Relaxed crystal structures

Mn2Ni6GaGe (R-3m), relaxed in revTPSS:
{"group": "R-3m", "cell": {"a": 5.002, "c": 30.635}, "sites": [["Mn", "3a", 0, 0, 0], ["Mn", "9e", 0.5, 0, 0], ["Ge", "6c", 0, 0, 0.4027], ["Ni", "18h", 0.502, 0.498, 0.3994], ["Ga", "6c", 0, 0, 0.1998], ["Ni", "18h", 0.5003, 0.4997, 0.1999]]}

Ta2MnIr3GaGe2 (P3m1), relaxed in r2SCAN:
{"group": "P3m1", "cell": {"a": 4.225, "c": 10.241}, "sites": [["Ge", "1a", 0, 0, 0.003], ["Ir", "1a", 0, 0, 0.256], ["Mn", "1a", 0, 0, 0.5062], ["Ge", "1c", "2/3", "1/3", 0.334], ["Ir", "1c", "2/3", "1/3", 0.5827], ["Ta", "1c", "2/3", "1/3", 0.834], ["Ga", "1b", "1/3", "2/3", 0.6658], ["Ir", "1b", "1/3", "2/3", 0.9206], ["Ta", "1b", "1/3", "2/3", 0.1736]]}
